Relaxed crystal structures

LaSi5 (C2/m), relaxed in r2SCAN:
{"group": "C2/m", "cell": {"a": 15.031, "b": 3.918, "c": 8.907, "beta": 106.31}, "sites": [["La", "4i", 0.0789, 0, 0.2573], ["Si", "4i", 0.1387, 0, 0.6963], ["Si", "4i", 0.1672, 0, -0.0269], ["Si", "4i", 0.2608, 0, 0.5797], ["Si", "4i", 0.4317, 0, 0.0381], ["Si", "4i", 0.4516, 0, 0.3726]]}

FeSi2 (Cmce), relaxed in HSEsol:
{"group": "Cmce", "cell": {"a": 9.717, "b": 7.612, "c": 7.68}, "sites": [["Fe", "8d", 0.2159, 0, 0], ["Fe", "8f", 0, 0.1928, 0.1853], ["Si", "16g", 0.1268, 0.0439, 0.727], ["Si", "16g", 0.1284, 0.2268, 0.4496]]}
